Relaxed structures from a DFT study of CH3CHNHCH3 adsorbed on Ru(10-15)

They can include metastable forms and reference structures, such as a clean host or a free molecule. Learned potentials proposed many of the starting structures, and made any amorphous part.

A slab (C3H8NRu80), relaxed in rev-vdW-DF2 with the first 40 atoms held:
92
Lattice="12.5651 0 0 -1.1695 10.7792 0 0 0 25" pbc="T T F"
Ru 6.883 0.747 6
Ru 6.591 3.442 6
Ru 6.299 6.136 6
Ru 6.006 8.831 6
Ru 0.308 0.034 6.134
Ru 0.016 2.728 6.134
Ru -0.276 5.423 6.134
Ru -0.569 8.118 6.134
Ru 4.544 1.856 6.803
Ru 4.252 4.551 6.803
Ru 3.96 7.246 6.803
Ru 3.667 9.941 6.803
Ru 10.535 1.143 6.937
Ru 10.242 3.838 6.937
Ru 9.95 6.533 6.937
Ru 9.657 9.227 6.937
Ru 2.498 0.271 7.607
Ru 2.205 2.966 7.607
Ru 1.913 5.661 7.607
Ru 1.621 8.355 7.607
Ru 8.196 2.252 7.741
Ru 7.903 4.947 7.741
Ru 7.611 7.642 7.741
Ru 7.318 10.337 7.741
Ru 0.159 1.381 8.411
Ru -0.134 4.075 8.411
Ru -0.426 6.77 8.411
Ru -0.718 9.465 8.411
Ru 6.149 0.667 8.544
Ru 5.857 3.362 8.544
Ru 5.564 6.057 8.544
Ru 5.272 8.752 8.544
Ru 10.385 2.49 9.214
Ru 10.092 5.185 9.214
Ru 9.8 7.88 9.214
Ru 9.508 10.574 9.214
Ru 3.81 1.777 9.348
Ru 3.518 4.471 9.348
Ru 3.225 7.166 9.348
Ru 2.933 9.861 9.348
Ru 8.347 0.908 10.005
Ru 8.059 3.601 10.011
Ru 7.763 6.292 10.007
Ru 7.468 8.991 10.007
Ru 1.766 0.195 10.111
Ru 1.476 2.883 10.115
Ru 1.182 5.585 10.115
Ru 0.891 8.273 10.111
Ru 6.004 2.014 10.793
Ru 5.706 4.71 10.796
Ru 5.418 7.406 10.795
Ru 5.123 10.1 10.794
Ru 11.967 1.3 10.941
Ru 11.677 3.993 10.933
Ru 11.388 6.692 10.947
Ru 11.098 9.383 10.941
Ru 3.927 0.426 11.648
Ru 3.639 3.123 11.643
Ru 3.345 5.814 11.645
Ru 3.052 8.508 11.645
Ru 9.636 2.403 11.742
Ru 9.337 5.105 11.744
Ru 9.05 7.796 11.712
Ru 8.767 10.492 11.719
Ru 1.579 1.537 12.337
Ru 1.295 4.231 12.321
Ru 0.988 6.923 12.337
Ru 0.712 9.621 12.32
Ru 7.552 0.821 12.468
Ru 7.258 3.515 12.472
Ru 6.968 6.212 12.47
Ru 6.672 8.902 12.472
Ru 11.894 2.682 13.091
Ru 11.605 5.321 13.088
Ru 11.322 8.07 13.122
Ru 11.068 10.699 13.131
Ru 5.324 1.94 13.229
Ru 5.036 4.635 13.233
Ru 4.743 7.331 13.23
Ru 4.452 10.027 13.229
H 9.289 8.313 14.664
N 10.261 8.541 14.926
C 10.385 10.017 15.021
H 8.261 10.489 14.96
H 11.28 10.227 15.635
C 9.141 10.675 15.595
H 10.444 0.986 15.654
H 10.449 6.716 15.969
C 10.647 7.784 16.137
H -0.845 7.925 16.319
H 8.921 10.305 16.615
H 10.077 8.132 17.014

A slab (C3H8NRu80), relaxed in rev-vdW-DF2 with the first 40 atoms held:
92
Lattice="12.5651 0 0 -1.1695 10.7792 0 0 0 25" pbc="T T F"
Ru 6.883 0.747 6
Ru 6.591 3.442 6
Ru 6.299 6.136 6
Ru 6.006 8.831 6
Ru 0.308 0.034 6.134
Ru 0.016 2.728 6.134
Ru -0.276 5.423 6.134
Ru -0.569 8.118 6.134
Ru 4.544 1.856 6.803
Ru 4.252 4.551 6.803
Ru 3.96 7.246 6.803
Ru 3.667 9.941 6.803
Ru 10.535 1.143 6.937
Ru 10.242 3.838 6.937
Ru 9.95 6.533 6.937
Ru 9.657 9.227 6.937
Ru 2.498 0.271 7.607
Ru 2.205 2.966 7.607
Ru 1.913 5.661 7.607
Ru 1.621 8.355 7.607
Ru 8.196 2.252 7.741
Ru 7.903 4.947 7.741
Ru 7.611 7.642 7.741
Ru 7.318 10.337 7.741
Ru 0.159 1.381 8.411
Ru -0.134 4.075 8.411
Ru -0.426 6.77 8.411
Ru -0.718 9.465 8.411
Ru 6.149 0.667 8.544
Ru 5.857 3.362 8.544
Ru 5.564 6.057 8.544
Ru 5.272 8.752 8.544
Ru 10.385 2.49 9.214
Ru 10.092 5.185 9.214
Ru 9.8 7.88 9.214
Ru 9.508 10.574 9.214
Ru 3.81 1.777 9.348
Ru 3.518 4.471 9.348
Ru 3.225 7.166 9.348
Ru 2.933 9.861 9.348
Ru 8.346 0.907 10.013
Ru 8.055 3.603 10.008
Ru 7.763 6.296 10.01
Ru 7.464 8.99 10.012
Ru 1.767 0.194 10.112
Ru 1.476 2.886 10.113
Ru 1.183 5.579 10.111
Ru 0.883 8.276 10.106
Ru 6.001 2.011 10.787
Ru 5.71 4.712 10.792
Ru 5.414 7.405 10.794
Ru 5.122 10.103 10.79
Ru 11.969 1.3 10.933
Ru 11.677 3.994 10.934
Ru 11.383 6.686 10.932
Ru 11.09 9.382 10.931
Ru 3.341 5.822 11.649
Ru 3.035 8.502 11.61
Ru 3.929 0.416 11.65
Ru 9.629 2.409 11.743
Ru 3.635 3.117 11.662
Ru 9.338 5.104 11.741
Ru 9.039 7.799 11.744
Ru 8.743 10.49 11.746
Ru 1.576 1.532 12.327
Ru 1.289 4.228 12.325
Ru 0.99 6.922 12.318
Ru 0.699 9.619 12.316
Ru 7.569 0.837 12.466
Ru 7.256 3.515 12.468
Ru 6.97 6.216 12.47
Ru 6.699 8.905 12.459
Ru 11.888 2.653 13.079
Ru 11.597 5.349 13.078
Ru 11.303 8.043 13.078
Ru 11.009 10.734 13.079
Ru 5.323 1.954 13.215
Ru 5.028 4.639 13.222
Ru 4.728 7.296 13.259
Ru 4.408 10.033 13.3
C 4.218 8.661 15.025
H 2.36 7.627 15.263
H 4.853 7.746 15.27
H 2.186 9.382 15.347
N 4.971 9.863 15.334
H 5.983 9.695 15.356
C 2.838 8.544 15.635
H 4.666 0.316 16.207
H 6.335 0.934 16.277
C 5.712 0.035 16.369
H 2.884 8.486 16.738
H 4.657 10.383 17.378

A slab (C3H8NRu80), relaxed in rev-vdW-DF2 with the first 40 atoms held:
92
Lattice="12.5651 0 0 -1.1695 10.7792 0 0 0 25" pbc="T T F"
Ru 6.883 0.747 6
Ru 6.591 3.442 6
Ru 6.299 6.136 6
Ru 6.006 8.831 6
Ru 0.308 0.034 6.134
Ru 0.016 2.728 6.134
Ru -0.276 5.423 6.134
Ru -0.569 8.118 6.134
Ru 4.544 1.856 6.803
Ru 4.252 4.551 6.803
Ru 3.96 7.246 6.803
Ru 3.667 9.941 6.803
Ru 10.535 1.143 6.937
Ru 10.242 3.838 6.937
Ru 9.95 6.533 6.937
Ru 9.657 9.227 6.937
Ru 2.498 0.271 7.607
Ru 2.205 2.966 7.607
Ru 1.913 5.661 7.607
Ru 1.621 8.355 7.607
Ru 8.196 2.252 7.741
Ru 7.903 4.947 7.741
Ru 7.611 7.642 7.741
Ru 7.318 10.337 7.741
Ru 0.159 1.381 8.411
Ru -0.134 4.075 8.411
Ru -0.426 6.77 8.411
Ru -0.718 9.465 8.411
Ru 6.149 0.667 8.544
Ru 5.857 3.362 8.544
Ru 5.564 6.057 8.544
Ru 5.272 8.752 8.544
Ru 10.385 2.49 9.214
Ru 10.092 5.185 9.214
Ru 9.8 7.88 9.214
Ru 9.508 10.574 9.214
Ru 3.81 1.777 9.348
Ru 3.518 4.471 9.348
Ru 3.225 7.166 9.348
Ru 2.933 9.861 9.348
Ru 8.346 0.906 10.006
Ru 8.054 3.603 10.006
Ru 7.766 6.296 10.011
Ru 7.472 8.988 10.007
Ru 1.768 0.188 10.111
Ru 1.473 2.889 10.112
Ru 1.185 5.577 10.114
Ru 0.889 8.28 10.116
Ru 6 2.015 10.795
Ru 5.712 4.709 10.793
Ru 5.415 7.405 10.795
Ru 5.125 10.1 10.795
Ru 11.978 1.303 10.937
Ru 11.672 3.996 10.941
Ru 11.383 6.686 10.933
Ru 11.097 9.383 10.942
Ru 3.929 0.424 11.647
Ru 3.634 3.12 11.647
Ru 3.346 5.818 11.644
Ru 3.049 8.511 11.646
Ru 9.641 2.406 11.718
Ru 9.343 5.098 11.742
Ru 9.046 7.801 11.744
Ru 8.761 10.494 11.718
Ru 1.591 1.536 12.318
Ru 1.284 4.232 12.336
Ru 1.002 6.92 12.32
Ru 0.696 9.62 12.335
Ru 7.548 0.819 12.47
Ru 7.26 3.515 12.468
Ru 6.965 6.211 12.472
Ru 6.675 8.905 12.468
Ru 11.951 2.609 13.13
Ru 11.599 5.377 13.091
Ru 11.313 8.017 13.087
Ru 11.021 10.763 13.123
Ru 5.328 1.942 13.23
Ru 5.031 4.635 13.229
Ru 4.741 7.332 13.232
Ru 4.452 10.025 13.231
H 10.127 2.022 14.944
C 11.222 1.925 15.001
H 8.404 10.478 15.043
N 11.533 0.475 15.11
H 12.39 0.364 15.665
C 9.283 10.43 15.701
H 9.613 9.384 15.761
C 11.813 2.729 16.149
H 11.521 3.786 16.068
H 0.349 2.69 16.151
H 10.187 0.023 16.705
H 11.452 2.356 17.128

A slab (C3H8NRu80), relaxed in rev-vdW-DF2 with the first 40 atoms held:
92
Lattice="12.5651 0 0 -1.1695 10.7792 0 0 0 25" pbc="T T F"
Ru 6.883 0.747 6
Ru 6.591 3.442 6
Ru 6.299 6.136 6
Ru 6.006 8.831 6
Ru 0.308 0.034 6.134
Ru 0.016 2.728 6.134
Ru -0.276 5.423 6.134
Ru -0.569 8.118 6.134
Ru 4.544 1.856 6.803
Ru 4.252 4.551 6.803
Ru 3.96 7.246 6.803
Ru 3.667 9.941 6.803
Ru 10.535 1.143 6.937
Ru 10.242 3.838 6.937
Ru 9.95 6.533 6.937
Ru 9.657 9.227 6.937
Ru 2.498 0.271 7.607
Ru 2.205 2.966 7.607
Ru 1.913 5.661 7.607
Ru 1.621 8.355 7.607
Ru 8.196 2.252 7.741
Ru 7.903 4.947 7.741
Ru 7.611 7.642 7.741
Ru 7.318 10.337 7.741
Ru 0.159 1.381 8.411
Ru -0.134 4.075 8.411
Ru -0.426 6.77 8.411
Ru -0.718 9.465 8.411
Ru 6.149 0.667 8.544
Ru 5.857 3.362 8.544
Ru 5.564 6.057 8.544
Ru 5.272 8.752 8.544
Ru 10.385 2.49 9.214
Ru 10.092 5.185 9.214
Ru 9.8 7.88 9.214
Ru 9.508 10.574 9.214
Ru 3.81 1.777 9.348
Ru 3.518 4.471 9.348
Ru 3.225 7.166 9.348
Ru 2.933 9.861 9.348
Ru 8.347 0.906 10.009
Ru 8.05 3.6 10.014
Ru 7.761 6.297 10.013
Ru 7.471 8.992 10.007
Ru 1.767 0.189 10.111
Ru 1.469 2.886 10.107
Ru 1.183 5.583 10.112
Ru 0.892 8.275 10.112
Ru 5.999 2.015 10.794
Ru 5.707 4.713 10.787
Ru 5.415 7.4 10.786
Ru 5.124 10.102 10.791
Ru 11.968 1.297 10.932
Ru 11.675 3.993 10.931
Ru 11.384 6.689 10.933
Ru 11.092 9.384 10.934
Ru 3.926 0.433 11.649
Ru 3.623 3.114 11.612
Ru 9.623 2.409 11.745
Ru 9.329 5.101 11.745
Ru 3.346 5.805 11.652
Ru 9.044 7.798 11.743
Ru 3.05 8.506 11.661
Ru 8.753 10.493 11.742
Ru 1.575 1.533 12.318
Ru 1.283 4.23 12.316
Ru 0.991 6.922 12.327
Ru 0.704 9.618 12.325
Ru 7.554 0.826 12.469
Ru 7.28 3.517 12.458
Ru 6.979 6.228 12.465
Ru 6.67 8.904 12.466
Ru 11.888 2.654 13.078
Ru 11.594 5.344 13.078
Ru 11.304 8.043 13.079
Ru 11.012 10.739 13.078
Ru 4.738 7.342 13.216
Ru 4.443 10.027 13.221
Ru 5.312 1.899 13.262
Ru 5.001 4.638 13.304
C 4.81 3.237 15.036
H 2.915 2.217 15.221
H 7.462 3.782 15.215
H 5.473 2.362 15.319
H 2.795 3.974 15.371
N 5.484 4.477 15.368
C 3.421 3.104 15.627
H 7.296 5.455 15.803
C 6.87 4.445 15.864
H 4.895 5.099 15.93
H 3.468 3.005 16.728
H 6.9 4.074 16.902

A slab (C3H8NRu80), relaxed in rev-vdW-DF2 with the first 40 atoms held:
92
Lattice="12.5651 0 0 -1.1695 10.7792 0 0 0 25" pbc="T T F"
Ru 6.883 0.747 6
Ru 6.591 3.442 6
Ru 6.299 6.136 6
Ru 6.006 8.831 6
Ru 0.308 0.034 6.134
Ru 0.016 2.728 6.134
Ru -0.276 5.423 6.134
Ru -0.569 8.118 6.134
Ru 4.544 1.856 6.803
Ru 4.252 4.551 6.803
Ru 3.96 7.246 6.803
Ru 3.667 9.941 6.803
Ru 10.535 1.143 6.937
Ru 10.242 3.838 6.937
Ru 9.95 6.533 6.937
Ru 9.657 9.227 6.937
Ru 2.498 0.271 7.607
Ru 2.205 2.966 7.607
Ru 1.913 5.661 7.607
Ru 1.621 8.355 7.607
Ru 8.196 2.252 7.741
Ru 7.903 4.947 7.741
Ru 7.611 7.642 7.741
Ru 7.318 10.337 7.741
Ru 0.159 1.381 8.411
Ru -0.134 4.075 8.411
Ru -0.426 6.77 8.411
Ru -0.718 9.465 8.411
Ru 6.149 0.667 8.544
Ru 5.857 3.362 8.544
Ru 5.564 6.057 8.544
Ru 5.272 8.752 8.544
Ru 10.385 2.49 9.214
Ru 10.092 5.185 9.214
Ru 9.8 7.88 9.214
Ru 9.508 10.574 9.214
Ru 3.81 1.777 9.348
Ru 3.518 4.471 9.348
Ru 3.225 7.166 9.348
Ru 2.933 9.861 9.348
Ru 8.347 0.901 10.007
Ru 8.052 3.602 10.007
Ru 7.761 6.297 10.005
Ru 7.474 8.991 10.01
Ru 1.768 0.195 10.115
Ru 1.475 2.883 10.111
Ru 1.182 5.584 10.111
Ru 0.891 8.272 10.114
Ru 6.003 2.016 10.795
Ru 5.708 4.71 10.795
Ru 5.419 7.404 10.793
Ru 5.122 10.099 10.796
Ru 11.68 3.994 10.944
Ru 11.382 6.69 10.937
Ru 11.093 9.383 10.932
Ru 11.972 1.305 10.95
Ru 3.931 0.424 11.645
Ru 3.637 3.119 11.646
Ru 3.343 5.815 11.648
Ru 3.054 8.512 11.644
Ru 9.634 2.404 11.705
Ru 9.349 5.104 11.721
Ru 9.052 7.792 11.742
Ru 8.753 10.494 11.744
Ru 1.572 1.532 12.337
Ru 1.296 4.232 12.319
Ru 0.994 6.926 12.336
Ru 0.711 9.619 12.32
Ru 7.552 0.822 12.47
Ru 7.257 3.513 12.474
Ru 6.969 6.209 12.469
Ru 6.674 8.905 12.472
Ru 11.907 2.678 13.125
Ru 11.648 5.305 13.133
Ru 11.309 8.071 13.089
Ru 11.02 10.709 13.089
Ru 5.328 1.94 13.23
Ru 5.037 4.638 13.229
Ru 4.74 7.33 13.229
Ru 4.451 10.024 13.233
H 9.761 3.027 14.413
N 10.698 3.139 14.838
C 10.933 4.595 15.007
H 9.968 5.102 15.188
H 10.469 1.253 15.725
H 0.358 4.422 15.887
C 10.786 2.261 16.025
C 11.966 4.933 16.068
H -0.401 6.014 16.059
H 11.819 2.217 16.39
H 10.127 2.63 16.83
H 11.617 4.673 17.084
